Relaxed crystal structures

Sc2NS (R-3m), relaxed in r2SCAN:
{"group": "R-3m", "cell": {"a": 3.374, "c": 17.429}, "sites": [["N", "3a", 0, 0, 0], ["S", "3b", 0, 0, 0.5], ["Sc", "6c", 0, 0, 0.2654]]}
